Relaxed point defects in HfSnO4 (Cmmm)

Each is one defect in a periodic cell, named by the atoms that it adds and removes. Nearby atoms may have rearranged, and its site needn't be the most stable one. Unless it was free, the lattice is the bulk crystal's, which may come from another functional.

One Hf vacancy (Hf11O48Sn12, charge -4), loosely relaxed in r2SCAN:
71
Lattice="6.7791 -6.8309 0 6.7791 6.8309 0 6.7791 0 9.6041" pbc="T T T"
Sn 6.781 -3.459 1.568
O 4.694 -3.416 1.609
O 8.868 -3.416 1.609
Sn 3.41 0.001 1.596
O 5.472 0 1.612
O 8.092 0.001 1.611
Sn 10.155 0.001 1.597
O 4.694 3.418 1.609
O 8.868 3.417 1.609
Sn 6.781 3.461 1.567
O 1.467 0.004 1.776
O 12.097 0.002 1.777
Hf 13.559 0.001 3.009
O 10.251 -5.479 3.226
Hf 10.171 -3.414 3.198
O 6.782 -2.094 3.181
O 13.561 -2.104 3.216
O 10.092 -1.35 3.226
O 10.09 1.352 3.227
O 6.781 2.095 3.181
O 13.56 2.106 3.217
Hf 10.17 3.416 3.197
O 10.248 5.481 3.225
Hf 6.781 0.001 3.261
Sn 6.781 -3.415 4.799
O 8.849 -3.416 4.799
O 11.493 -3.414 4.798
Sn 3.392 0.001 4.798
O 5.458 -0.001 4.801
O 8.104 0 4.799
Sn 10.17 0.001 4.799
O 12.236 0.001 4.798
O 14.883 0.002 4.797
Sn 6.781 3.416 4.799
O 8.849 3.416 4.799
O 11.492 3.417 4.798
Hf 13.56 0 6.335
O 10.094 -5.479 6.371
Hf 10.171 -3.414 6.4
O 6.782 -2.105 6.38
O 13.561 -2.094 6.416
O 10.25 -1.351 6.371
O 10.249 1.352 6.371
O 6.78 2.106 6.381
O 13.56 2.095 6.417
Hf 10.171 3.416 6.399
O 10.09 5.481 6.371
Hf 6.781 0 6.588
O 8.245 0 7.82
O 18.875 -0.002 7.821
Sn 13.561 -3.46 8.03
O 11.474 -3.416 7.989
O 15.647 -3.416 7.989
Sn 10.187 0.001 8
O 12.25 0.001 7.986
O 14.87 0.001 7.985
Sn 16.933 0.001 8.001
O 11.473 3.418 7.988
O 15.648 3.417 7.988
Sn 13.561 3.461 8.03
O 13.561 -4.668 9.602
Hf 10.171 -3.415 9.601
O 13.56 -2.043 9.6
O 10.25 -1.345 9.6
O 16.869 -1.345 9.601
Hf 13.56 0.001 9.6
O 10.251 1.347 9.6
O 16.87 1.347 9.601
O 13.56 2.044 9.601
Hf 10.171 3.417 9.601
O 13.561 4.669 9.6

One Hf vacancy (Hf11O48Sn12, charge -3, atomic moments summing to 0.8 μB), loosely relaxed in r2SCAN:
71
Lattice="6.7791 -6.8309 0 6.7791 6.8309 0 6.7791 0 9.6041" pbc="T T T"
O 4.7 -3.427 1.602
Sn 6.781 -3.448 1.581
O 8.862 -3.427 1.602
Sn 3.418 0 1.595
O 5.475 0.001 1.608
O 8.088 0.001 1.608
Sn 10.147 -0.001 1.595
O 4.701 3.43 1.601
O 8.861 3.429 1.601
Sn 6.781 3.45 1.583
O 1.459 0.004 1.773
O 12.104 0.002 1.774
Hf 13.561 0.002 3.031
O 10.244 -5.481 3.219
Hf 10.171 -3.414 3.199
O 6.782 -2.092 3.184
O 13.561 -2.102 3.214
O 10.1 -1.348 3.22
O 10.098 1.35 3.22
O 6.781 2.093 3.186
O 13.56 2.105 3.214
Hf 10.171 3.417 3.199
O 10.241 5.483 3.22
Hf 6.781 0.001 3.26
Sn 6.781 -3.414 4.798
O 8.851 -3.416 4.799
O 11.49 -3.414 4.799
Sn 3.392 0.001 4.798
O 5.459 0 4.802
O 8.104 0 4.802
Sn 10.171 0.001 4.799
O 12.237 0.002 4.797
O 14.884 0.002 4.797
Sn 6.781 3.416 4.799
O 8.851 3.417 4.8
O 11.491 3.415 4.798
Hf 13.56 0 6.337
O 10.103 -5.482 6.378
Hf 10.171 -3.415 6.398
O 6.781 -2.103 6.383
O 13.56 -2.092 6.413
O 10.241 -1.348 6.379
O 10.239 1.349 6.379
O 6.781 2.103 6.384
O 13.56 2.093 6.412
Hf 10.171 3.416 6.398
O 10.1 5.483 6.378
Hf 6.78 0.001 6.564
O 8.238 -0.004 7.822
O 18.882 -0.004 7.823
O 11.48 -3.427 7.995
Sn 13.561 -3.45 8.016
O 15.641 -3.427 7.995
Sn 10.196 0.001 8.002
O 12.253 0.002 7.989
O 14.867 0.002 7.989
Sn 16.923 0.002 8.002
O 11.481 3.429 7.996
Sn 13.561 3.448 8.014
O 15.64 3.428 7.996
O 13.56 -4.698 9.601
Hf 10.172 -3.415 9.6
O 13.561 -2.058 9.6
O 10.243 -1.343 9.599
O 16.877 -1.343 9.599
Hf 13.56 0.001 9.601
O 10.243 1.344 9.601
O 16.877 1.344 9.601
O 13.56 2.063 9.602
Hf 10.17 3.415 9.601
O 13.56 4.7 9.599

One Sn vacancy (Hf12O48Sn11, charge -4), loosely relaxed in r2SCAN:
71
Lattice="6.7791 -6.8309 0 6.7791 6.8309 0 6.7791 0 9.6041" pbc="T T T"
Hf 3.392 -3.351 0
Hf 0.072 0.002 0.041
Hf 6.71 0.002 0.042
Hf 3.392 3.355 0
O 4.724 -3.447 1.599
Sn 6.781 -3.413 1.598
O 8.838 -3.382 1.598
O 1.216 0.003 1.599
O 5.566 0.002 1.598
O 8.129 0.003 1.598
Sn 10.171 0.002 1.598
O 12.214 0.002 1.599
Sn 6.781 3.417 1.598
O 8.838 3.384 1.599
O 4.724 3.451 1.599
Hf 10.17 -3.476 3.198
O 6.764 -2.093 3.204
O 13.577 -2.094 3.204
O 10.169 -1.326 3.21
Hf 6.71 0.002 3.155
Hf 13.63 0.002 3.157
O 10.17 1.33 3.21
O 6.763 2.097 3.204
O 13.577 2.097 3.204
Hf 10.17 3.48 3.197
O 10.169 -5.362 3.428
O 10.17 5.366 3.428
Sn 3.391 0.002 4.742
Sn 6.78 -3.413 4.802
O 8.831 -3.341 4.829
O 11.509 -3.34 4.828
O 5.482 0.002 4.819
O 8.1 0.003 4.807
Sn 10.17 0.002 4.801
O 12.24 0.002 4.809
O 14.858 0.002 4.819
O 8.831 3.344 4.829
O 11.509 3.345 4.829
Sn 6.78 3.417 4.802
O 10.17 -5.499 6.398
Hf 10.17 -3.414 6.4
O 6.781 -2.086 6.4
O 13.561 -2.086 6.4
O 10.169 -1.328 6.403
Hf 6.78 0.002 6.4
Hf 13.56 0.002 6.401
O 10.17 1.332 6.402
O 6.781 2.09 6.401
O 13.559 2.09 6.401
Hf 10.17 3.418 6.401
O 10.169 5.503 6.398
O 11.51 -3.486 7.972
Sn 13.56 -3.414 7.999
O 15.61 -3.342 7.973
O 8.079 0.003 7.982
O 12.261 0.001 7.982
O 14.88 0.002 7.993
Sn 16.95 0.002 8
O 19.019 0.002 7.992
O 15.611 3.344 7.973
Sn 13.56 3.418 7.999
O 11.51 3.491 7.972
Sn 10.17 0.002 8.058
O 10.17 -1.464 9.372
O 10.173 1.468 9.372
O 13.577 -4.734 9.597
O 13.543 -2.093 9.596
O 16.949 -1.327 9.59
O 16.95 1.33 9.59
O 13.542 2.097 9.596
O 13.578 4.738 9.597

One Sn vacancy (Hf12O48Sn11, charge -3, atomic moments summing to 0.8 μB), loosely relaxed in r2SCAN:
71
Lattice="6.7791 -6.8309 0 6.7791 6.8309 0 6.7791 0 9.6041" pbc="T T T"
Hf 3.392 -3.369 0.001
Hf 0.063 0.002 0.04
Hf 6.719 0.002 0.041
Hf 3.392 3.373 0.001
O 4.721 -3.439 1.599
Sn 6.781 -3.413 1.598
O 8.841 -3.389 1.598
O 1.22 0.002 1.599
O 5.562 0.002 1.598
O 8.13 0.002 1.598
Sn 10.171 0.002 1.598
O 12.212 0.002 1.599
O 4.721 3.443 1.598
Sn 6.781 3.417 1.598
O 8.84 3.392 1.599
Hf 10.17 -3.458 3.196
O 6.768 -2.093 3.202
O 13.573 -2.094 3.202
O 10.169 -1.326 3.209
Hf 6.719 0.002 3.156
Hf 13.621 0.002 3.157
O 10.17 1.329 3.209
O 6.767 2.097 3.203
O 13.573 2.097 3.203
Hf 10.17 3.461 3.195
O 10.17 -5.371 3.42
O 10.17 5.374 3.426
Sn 6.781 -3.414 4.8
O 8.834 -3.352 4.823
O 11.506 -3.352 4.822
Sn 3.391 0.004 4.76
O 5.476 0.001 4.815
O 8.101 0.002 4.81
Sn 10.17 0 4.799
O 12.238 0.002 4.811
O 14.865 0.001 4.815
Sn 6.78 3.418 4.8
O 8.833 3.355 4.824
O 11.506 3.355 4.823
O 10.17 -5.495 6.403
Hf 10.17 -3.413 6.4
O 6.782 -2.086 6.4
O 13.559 -2.086 6.401
O 10.169 -1.332 6.399
Hf 6.78 0.002 6.4
Hf 13.559 0.002 6.4
O 10.17 1.336 6.397
O 6.78 2.091 6.4
O 13.56 2.09 6.4
Hf 10.17 3.418 6.401
O 10.17 5.499 6.403
O 11.507 -3.474 7.978
Sn 13.559 -3.414 8.001
O 15.613 -3.352 7.978
O 8.086 0.004 7.985
Sn 10.17 0.001 8.04
O 12.255 0.002 7.986
O 14.881 0.002 7.99
Sn 16.95 0.004 8.002
O 19.018 0.002 7.99
Sn 13.56 3.417 8.001
O 15.613 3.356 7.979
O 11.507 3.48 7.977
O 10.17 -1.455 9.381
O 10.172 1.461 9.376
O 13.573 -4.734 9.598
O 13.546 -2.093 9.598
O 16.949 -1.326 9.591
O 16.95 1.33 9.592
O 13.546 2.097 9.598
O 13.574 4.738 9.598

One interstitial O atom (Hf12O49Sn12, charge -2), loosely relaxed in r2SCAN:
73
Lattice="6.7791 -6.8309 0 6.7791 6.8309 0 6.7791 0 9.6041" pbc="T T T"
O 6.833 -4.719 0.038
O 3.374 1.332 0.014
O 10.155 1.349 0.014
O 6.677 2.116 0.043
O 4.689 -3.377 1.603
Sn 6.762 -3.363 1.598
O 8.834 -3.378 1.597
O 1.309 -0.008 1.64
Sn 3.371 -0.007 1.629
O 5.433 -0.007 1.646
O 8.089 -0.008 1.553
Sn 10.151 -0.008 1.57
O 12.213 -0.011 1.559
O 4.688 3.456 1.6
Sn 6.761 3.469 1.601
O 8.835 3.454 1.601
O 10.148 -5.482 3.186
Hf 10.149 -3.414 3.202
O 6.783 -2.079 3.23
O 13.519 -2.078 3.229
O 10.149 -1.302 3.217
Hf 6.855 0.018 3.208
Hf 13.454 0.016 3.21
O 10.148 1.331 3.186
O 6.846 2.115 3.16
O 13.468 2.113 3.16
Hf 10.15 3.401 3.215
O 10.154 5.491 3.24
O 5.463 0.228 4.629
O 14.851 0.201 4.637
O 8.841 -3.439 4.79
O 11.46 -3.437 4.787
Sn 16.938 -0.018 4.84
Sn 10.153 0.066 4.85
Sn 6.755 3.356 4.81
O 8.837 3.437 4.803
O 11.466 3.419 4.797
Sn 13.544 3.356 4.811
O 8.052 -0.013 4.854
O 12.251 -0.01 4.852
O 10.157 -5.48 6.401
Hf 10.151 -3.385 6.402
O 6.924 -2.152 6.403
O 13.381 -2.152 6.4
O 10.151 -1.321 6.403
O 15.795 -1.176 6.431
Hf 6.488 -0.129 6.398
Hf 13.815 -0.128 6.407
O 10.151 1.429 6.403
O 6.713 2.031 6.402
O 13.587 2.03 6.401
Hf 10.154 3.796 6.403
O 11.288 5.647 6.374
Sn 13.538 -3.474 7.992
O 11.462 -3.436 8.015
O 15.617 -3.409 8.005
O 8.049 -0.01 7.95
O 12.248 -0.014 7.95
Sn 16.922 -0.017 7.963
Sn 10.148 0.067 7.956
O 11.467 3.433 8.004
Sn 13.548 3.353 7.994
O 15.622 3.39 8.016
O 14.838 0.235 8.175
O 19.008 0.2 8.167
O 13.522 -2.078 9.573
O 10.15 -1.303 9.588
O 16.926 -1.34 9.563
Hf 6.849 0.015 9.593
Hf 13.445 0.018 9.596
Hf 10.152 3.4 9.589
Hf 16.932 3.418 9.603
O 13.563 4.751 9.574

One interstitial O atom (Hf12O49Sn12, charge -1, atomic moments summing to 0.9 μB), loosely relaxed in r2SCAN:
73
Lattice="6.7791 -6.8309 0 6.7791 6.8309 0 6.7791 0 9.6041" pbc="T T T"
O 6.751 -4.731 0.03
O 10.135 -1.325 0.019
Hf 6.66 0.037 0.004
O 3.408 1.333 0.01
O 10.178 1.364 0.037
O 6.666 2.13 0.031
O 8.085 0.016 1.544
O 4.694 -3.38 1.603
Sn 6.761 -3.372 1.6
O 8.828 -3.381 1.597
O 1.301 -0.001 1.599
Sn 3.371 0.001 1.596
Sn 10.153 0.002 1.602
O 12.222 -0.004 1.601
O 4.687 3.456 1.62
Sn 6.761 3.469 1.6
O 8.835 3.454 1.58
O 5.438 0.016 1.656
O 10.126 -5.466 3.162
Hf 10.14 -3.39 3.201
O 6.772 -2.064 3.223
O 13.526 -2.064 3.219
O 10.144 -1.301 3.23
Hf 6.862 0.037 3.195
Hf 13.525 0.019 3.212
O 10.116 1.334 3.19
O 6.855 2.13 3.17
O 13.552 2.1 3.171
Hf 10.148 3.417 3.204
O 10.167 5.506 3.18
O 14.903 0.047 4.74
O 5.509 0.275 4.663
O 8.832 -3.427 4.806
O 11.465 -3.426 4.795
Sn 13.538 -3.43 4.805
Sn 3.427 0.04 4.751
O 12.265 0.021 4.843
Sn 10.175 0.055 4.838
O 11.473 3.279 4.751
Sn 13.53 3.386 4.799
O 8.834 3.472 4.8
O 8.084 0 4.852
O 11.083 5.482 6.008
O 10.151 -5.522 6.402
Hf 10.151 -3.399 6.403
O 6.816 -2.104 6.39
O 13.485 -2.104 6.413
O 10.151 -1.322 6.402
Hf 6.609 -0.039 6.376
Hf 13.697 -0.04 6.428
O 10.151 1.401 6.402
O 6.733 2.073 6.403
O 13.569 2.072 6.4
Hf 10.151 3.602 6.403
O 15.993 -1.35 6.799
O 11.47 -3.427 7.999
Sn 13.55 -3.445 8.006
O 8.039 0.021 7.962
O 12.219 -0.001 7.951
Sn 10.129 0.055 7.967
Sn 13.542 3.399 7.998
O 15.616 3.404 8.009
O 11.468 3.472 8.004
O 15.608 -3.554 8.053
Sn 16.877 0.039 8.052
O 18.959 0.047 8.064
O 14.795 0.279 8.142
Hf 13.556 -6.813 9.592
Hf 10.162 -3.391 9.603
Hf 16.934 -3.415 9.6
O 13.531 -2.064 9.58
O 10.159 -1.302 9.574
O 13.557 4.766 9.584

One interstitial Hf atom (Hf13O48Sn12, charge +4), loosely relaxed in r2SCAN:
73
Lattice="6.7791 -6.8309 0 6.7791 6.8309 0 6.7791 0 9.6041" pbc="T T T"
O 6.828 -4.775 0.045
Hf 10.128 -3.361 0.014
O 3.358 -1.319 0.034
Hf 6.812 -0.03 0.014
O 10.099 1.382 0.043
Hf 10.112 3.464 0.039
O 6.79 4.756 0.025
Hf 6.824 6.807 0.04
O 4.675 -3.403 1.634
Sn 6.752 -3.431 1.617
O 8.82 -3.365 1.573
O 1.337 -0.028 1.621
Sn 3.404 0.04 1.582
O 5.478 0.013 1.573
O 8.116 -0.028 1.577
Sn 10.183 0.04 1.616
O 12.256 0.011 1.627
O 4.677 3.429 1.566
Sn 6.752 3.4 1.582
O 8.819 3.466 1.625
O 10.101 -5.45 3.156
Hf 10.112 -3.369 3.161
O 6.79 -2.075 3.174
O 13.556 -2.13 3.239
O 10.136 -1.319 3.165
Hf 6.822 -0.023 3.158
Hf 13.592 -0.032 3.185
O 10.068 1.38 3.23
O 6.832 2.057 3.156
O 13.641 2.061 3.231
Hf 10.125 3.47 3.183
O 10.154 5.571 3.249
Sn 10.097 -0.038 4.747
O 12.15 0.017 4.663
Sn 3.52 0.157 4.739
Sn 6.644 3.287 4.738
O 11.549 3.413 4.692
O 11.422 -3.491 4.766
Sn 6.833 -3.361 4.757
O 8.848 -3.38 4.822
O 8.089 0.003 4.826
O 5.516 0.097 4.769
O 14.803 -0.186 5.02
O 8.879 3.63 5.025
O 10.136 -5.495 6.402
Hf 10.161 -3.367 6.401
O 6.717 -2.081 6.402
O 13.28 -2.087 6.401
Hf 15.228 -1.666 6.406
O 10.226 -1.309 6.402
Hf 6.773 -0.023 6.402
Hf 13.028 0.253 6.401
O 10.43 1.243 6.401
O 6.794 2.102 6.402
O 13.38 2.175 6.402
Hf 10.61 3.204 6.402
O 10.414 5.528 6.401
O 15.659 -3.2 7.78
O 14.806 -0.184 7.786
O 11.42 -3.492 8.036
O 8.09 0.001 7.976
O 19.074 0.098 8.035
Sn 13.611 3.47 8.047
O 15.627 3.451 7.981
Sn 13.421 -3.547 8.067
Sn 10.1 -0.037 8.057
O 12.152 0.017 8.139
Sn 17.079 0.159 8.065
O 11.55 3.414 8.109
O 13.555 -2.13 9.563
O 16.935 -1.259 9.555
O 10.068 1.381 9.573
O 13.641 2.06 9.572

One interstitial Hf atom (Hf13O48Sn12, charge +3, atomic moments summing to 0.8 μB), loosely relaxed in r2SCAN:
73
Lattice="6.7791 -6.8309 0 6.7791 6.8309 0 6.7791 0 9.6041" pbc="T T T"
Hf 10.122 -3.353 0.015
O 3.358 -1.319 0.026
Hf 6.814 -0.037 0.016
Hf 10.115 3.464 0.04
O 6.79 4.757 0.023
Hf 6.82 6.806 0.04
O 6.824 -4.781 0.059
O 10.107 1.391 0.065
O 4.674 -3.402 1.635
Sn 6.751 -3.433 1.624
O 8.818 -3.362 1.575
O 1.337 -0.03 1.62
Sn 3.404 0.043 1.576
O 5.48 0.011 1.569
O 8.116 -0.029 1.579
Sn 10.183 0.042 1.623
O 12.258 0.009 1.63
O 4.676 3.431 1.564
Sn 6.751 3.398 1.575
O 8.817 3.467 1.623
O 10.107 -5.439 3.136
O 6.825 2.051 3.141
Hf 10.114 -3.368 3.159
O 6.791 -2.074 3.178
O 13.554 -2.129 3.227
O 10.138 -1.319 3.171
Hf 6.818 -0.024 3.158
Hf 13.594 -0.038 3.183
O 10.066 1.386 3.239
O 13.645 2.055 3.236
Hf 10.121 3.478 3.184
O 10.157 5.568 3.225
O 12.148 0.017 4.663
Sn 3.516 0.165 4.728
Sn 6.644 3.281 4.733
O 11.554 3.416 4.686
O 11.417 -3.486 4.765
Sn 6.834 -3.363 4.758
O 8.848 -3.375 4.822
O 8.089 -0.006 4.825
Sn 10.096 -0.035 4.753
O 5.52 0.094 4.766
O 14.786 -0.189 5.021
O 8.897 3.635 5.022
O 10.134 -5.482 6.405
Hf 10.165 -3.371 6.402
O 6.711 -2.083 6.402
O 13.284 -2.086 6.403
Hf 15.233 -1.669 6.404
O 10.232 -1.309 6.401
Hf 6.767 -0.022 6.401
Hf 13.031 0.242 6.401
O 10.419 1.253 6.403
O 6.796 2.09 6.399
O 13.369 2.171 6.401
Hf 10.62 3.21 6.4
O 10.416 5.524 6.399
O 15.68 -3.197 7.78
O 14.79 -0.19 7.786
O 11.417 -3.488 8.038
O 8.089 -0.006 7.977
O 19.079 0.094 8.037
Sn 13.613 3.468 8.046
O 15.626 3.455 7.982
Sn 13.424 -3.553 8.071
Sn 10.097 -0.033 8.051
O 12.15 0.016 8.14
Sn 17.076 0.165 8.076
O 11.553 3.416 8.115
O 13.552 -2.13 9.578
O 16.936 -1.263 9.575
O 10.065 1.387 9.567
O 13.643 2.054 9.566

One interstitial Sn atom (Hf12O48Sn13, charge +4), loosely relaxed in r2SCAN:
73
Lattice="6.7791 -6.8309 0 6.7791 6.8309 0 6.7791 0 9.6041" pbc="T T T"
Hf 10.138 -3.367 0.033
O 3.375 -1.327 0.038
Hf 6.805 -0.047 0.032
Hf 10.125 3.454 0.043
O 6.79 4.743 0.038
Hf 6.819 6.793 0.044
O 6.824 -4.789 0.058
O 10.118 1.374 0.057
O 4.684 -3.411 1.643
Sn 6.761 -3.446 1.628
O 8.828 -3.376 1.588
O 1.338 -0.039 1.63
Sn 3.404 0.03 1.592
O 5.481 -0.002 1.58
O 8.117 -0.038 1.587
Sn 10.183 0.032 1.629
O 12.259 -0.004 1.643
O 4.686 3.419 1.579
Sn 6.762 3.385 1.591
O 8.827 3.455 1.63
O 10.116 -5.458 3.165
Hf 10.122 -3.379 3.176
O 6.792 -2.088 3.18
O 10.151 -1.327 3.18
Hf 6.821 -0.037 3.176
Hf 13.588 -0.049 3.187
O 10.078 1.371 3.245
O 6.83 2.043 3.165
O 13.646 2.045 3.244
Hf 10.136 3.464 3.188
O 13.564 -2.142 3.252
O 10.158 5.557 3.253
O 12.173 0.017 4.705
Sn 3.508 0.145 4.749
Sn 6.656 3.271 4.75
O 11.549 3.398 4.705
O 11.432 -3.485 4.783
Sn 6.833 -3.367 4.763
O 8.851 -3.396 4.83
O 8.092 -0.017 4.83
Sn 10.109 -0.048 4.764
O 5.511 0.07 4.783
O 14.851 -0.183 5.032
O 8.868 3.6 5.031
O 10.157 -5.497 6.411
Hf 10.162 -3.381 6.412
O 6.721 -2.093 6.411
O 13.319 -2.103 6.412
Sn 15.25 -1.707 6.415
O 10.223 -1.322 6.412
Hf 6.781 -0.033 6.412
Hf 13.115 0.241 6.41
O 10.352 1.242 6.411
O 6.786 2.083 6.412
O 13.372 2.174 6.412
Hf 10.604 3.176 6.408
O 10.401 5.521 6.412
O 15.644 -3.231 7.798
O 14.86 -0.182 7.798
O 11.433 -3.486 8.039
O 8.092 -0.016 7.994
O 19.069 0.072 8.04
O 15.63 3.432 7.995
Sn 13.436 -3.562 8.077
Sn 10.111 -0.046 8.061
O 12.175 0.017 8.117
Sn 17.066 0.149 8.076
O 11.547 3.401 8.115
Sn 13.612 3.463 8.059
O 13.56 -2.141 9.572
O 16.943 -1.274 9.572
O 10.081 1.371 9.58
O 13.641 2.046 9.579

One interstitial Sn atom (Hf12O48Sn13, charge +2), loosely relaxed in r2SCAN:
73
Lattice="6.7791 -6.8309 0 6.7791 6.8309 0 6.7791 0 9.6041" pbc="T T T"
O 6.818 -4.766 0.006
O 6.731 -2.137 0.004
O 3.353 -1.325 0.007
Hf 6.648 -0.071 0.045
Hf 0.119 -0.001 0.046
O 3.424 1.257 0.01
Hf 3.49 -3.308 0.106
Hf 3.298 3.239 0.103
O 10.195 -1.541 0.281
O 10.138 1.473 0.28
Sn 6.781 -3.452 1.631
O 8.82 -3.519 1.639
O 4.74 -3.382 1.646
O 1.358 -0.025 1.643
Sn 3.386 -0.035 1.641
O 5.415 -0.048 1.646
O 8.059 -0.045 1.56
Sn 10.165 -0.034 1.641
O 12.272 -0.022 1.564
O 4.708 3.287 1.604
Sn 6.781 3.381 1.592
O 8.852 3.474 1.602
O 10.159 -5.526 3.2
Hf 10.166 -3.451 3.198
O 6.777 -2.117 3.212
O 13.555 -2.117 3.185
O 10.17 -1.375 3.198
Hf 6.777 -0.035 3.199
Hf 13.558 -0.035 3.199
O 10.16 1.304 3.199
O 6.787 2.047 3.184
O 13.568 2.046 3.216
Hf 10.166 3.381 3.2
O 10.17 5.456 3.199
O 8.853 -3.356 4.797
O 11.519 -3.381 4.752
O 5.494 -0.024 4.835
O 8.138 -0.023 4.754
Sn 10.166 -0.035 4.757
O 12.195 -0.047 4.752
O 14.839 -0.047 4.838
O 8.82 3.312 4.759
O 11.487 3.286 4.794
Sn 6.78 3.38 4.767
Sn 13.56 3.382 4.806
Sn 10.167 6.797 4.756
O 10.139 -5.359 6.118
O 10.196 5.288 6.115
Hf 10.269 -3.309 6.293
Hf 10.077 3.238 6.296
O 6.825 -2.118 6.426
O 13.511 -2.137 6.395
O 10.132 -1.326 6.39
Hf 13.43 -0.071 6.353
Hf 6.899 -0.001 6.354
O 10.202 1.255 6.389
O 13.513 2.05 6.43
O 6.818 2.065 6.393
O 11.465 -3.485 8.001
Sn 13.56 -3.453 8.002
O 15.651 -3.42 8.001
Sn 17.593 -1.126 7.999
O 12.155 -0.08 8
O 8.174 0.016 8.002
Sn 10.164 -0.033 8.002
O 14.629 -0.009 8.002
Sn 16.28 1.07 8.002
O 15.674 3.085 8.001
Sn 13.554 3.387 8.002
O 11.436 3.684 8.001
O 12.48 6.759 8.001
O 13.514 2.049 9.572
O 13.604 4.713 9.577

One interstitial Sn atom (Hf12O48Sn13, charge +3, atomic moments summing to 0.8 μB), loosely relaxed in r2SCAN:
73
Lattice="6.7791 -6.8309 0 6.7791 6.8309 0 6.7791 0 9.6041" pbc="T T T"
Hf 10.133 -3.364 0.031
O 3.373 -1.329 0.036
Hf 6.81 -0.049 0.031
Hf 10.127 3.453 0.045
O 6.791 4.745 0.038
Hf 6.818 6.795 0.045
O 6.824 -4.794 0.065
O 10.121 1.379 0.067
O 4.683 -3.411 1.644
Sn 6.76 -3.448 1.63
O 8.827 -3.375 1.59
O 1.338 -0.041 1.629
Sn 3.404 0.031 1.59
O 5.481 -0.003 1.577
O 8.118 -0.038 1.59
Sn 10.184 0.032 1.63
O 12.259 -0.003 1.644
O 4.685 3.419 1.577
Sn 6.76 3.384 1.589
O 8.825 3.454 1.629
O 10.118 -5.453 3.155
Hf 10.126 -3.38 3.175
O 6.793 -2.087 3.184
O 13.563 -2.138 3.243
O 10.152 -1.329 3.181
Hf 13.592 -0.052 3.189
Hf 6.817 -0.036 3.174
O 10.077 1.372 3.247
O 6.824 2.038 3.155
O 13.649 2.043 3.245
Hf 10.132 3.466 3.188
O 10.16 5.554 3.241
O 12.169 0.017 4.702
Sn 3.505 0.149 4.747
Sn 6.658 3.267 4.746
O 11.553 3.4 4.701
O 11.428 -3.485 4.781
Sn 6.835 -3.37 4.766
O 8.851 -3.39 4.829
O 8.093 -0.023 4.828
Sn 10.109 -0.046 4.766
O 5.515 0.071 4.781
O 14.832 -0.176 5.027
O 8.888 3.593 5.024
O 10.155 -5.487 6.415
Hf 10.165 -3.384 6.412
O 6.715 -2.091 6.412
O 13.309 -2.1 6.414
Sn 15.248 -1.706 6.414
O 10.229 -1.323 6.412
Hf 6.778 -0.031 6.411
Hf 13.111 0.235 6.412
O 10.359 1.245 6.413
O 6.789 2.073 6.41
O 13.364 2.17 6.411
Hf 10.612 3.18 6.411
O 10.409 5.516 6.411
O 15.668 -3.238 7.798
O 14.836 -0.175 7.803
O 11.428 -3.486 8.043
O 8.093 -0.023 7.994
O 19.073 0.071 8.043
O 15.63 3.439 7.996
Sn 13.438 -3.563 8.079
Sn 10.109 -0.045 8.058
O 12.17 0.016 8.123
Sn 17.064 0.15 8.08
O 11.553 3.4 8.121
Sn 13.613 3.463 8.057
O 13.561 -2.137 9.584
O 16.94 -1.278 9.581
O 10.074 1.373 9.579
O 13.645 2.044 9.576

O in place of one Hf atom (Hf11O49Sn12, charge -2, atomic moments summing to 1.8 μB), loosely relaxed in r2SCAN:
72
Lattice="6.7791 -6.8309 0 6.7791 6.8309 0 6.7791 0 9.6041" pbc="T T T"
O 6.786 -6.129 0.003
O 6.784 -4.83 0
O 3.458 -1.361 0.001
O 10.107 1.328 -0.001
O 6.782 2.002 -0.001
O 4.743 -3.456 1.596
O 8.819 -3.457 1.593
O 5.479 -0.058 1.605
O 8.086 -0.06 1.604
Sn 3.42 -0.015 1.6
Sn 10.151 -0.018 1.598
O 4.682 3.398 1.61
O 8.882 3.398 1.607
Sn 6.782 3.457 1.554
Sn 6.782 -3.343 1.708
O 1.447 0.043 1.77
O 12.121 0.032 1.766
Hf 13.562 -0.008 3.049
O 10.254 -5.498 3.219
Hf 10.167 -3.438 3.204
O 13.563 -2.102 3.19
O 10.111 -1.366 3.218
O 10.092 1.331 3.217
O 6.78 2.099 3.151
O 13.561 2.126 3.229
Hf 10.171 3.392 3.205
O 10.234 5.464 3.217
O 6.782 -2.056 3.272
Hf 6.785 0.036 3.274
O 8.851 -3.429 4.813
O 11.493 -3.43 4.788
O 5.458 0.014 4.801
O 8.109 0.016 4.804
Sn 10.171 -0.014 4.801
O 12.235 0.016 4.799
O 14.884 0.015 4.8
Sn 6.782 3.413 4.754
O 8.85 3.396 4.793
O 11.495 3.397 4.808
Sn 13.563 3.413 4.848
Sn 10.171 6.816 4.8
O 13.562 -2.057 6.33
Hf 13.559 0.035 6.33
O 10.09 -5.499 6.381
Hf 10.176 -3.439 6.397
O 6.781 -2.103 6.412
O 10.233 -1.367 6.383
O 10.251 1.331 6.383
O 6.783 2.126 6.374
Hf 10.173 3.392 6.396
O 10.108 5.464 6.383
O 13.563 2.099 6.452
Hf 6.78 -0.008 6.554
O 8.222 0.031 7.836
O 18.896 0.042 7.831
Sn 13.564 -3.344 7.895
O 11.526 -3.458 8.009
O 15.602 -3.456 8.005
O 12.258 -0.058 7.998
O 14.865 -0.058 7.996
Sn 10.192 -0.018 8.001
Sn 16.924 -0.016 8.002
O 11.463 3.397 7.994
O 15.663 3.397 7.992
Sn 13.563 3.457 8.048
O 13.561 -2.207 9.603
O 16.888 -1.362 9.6
Hf 13.563 -0.012 9.603
O 10.237 1.327 9.602
Hf 10.19 3.405 9.603
Hf 16.933 3.405 9.603
O 13.561 4.672 9.603
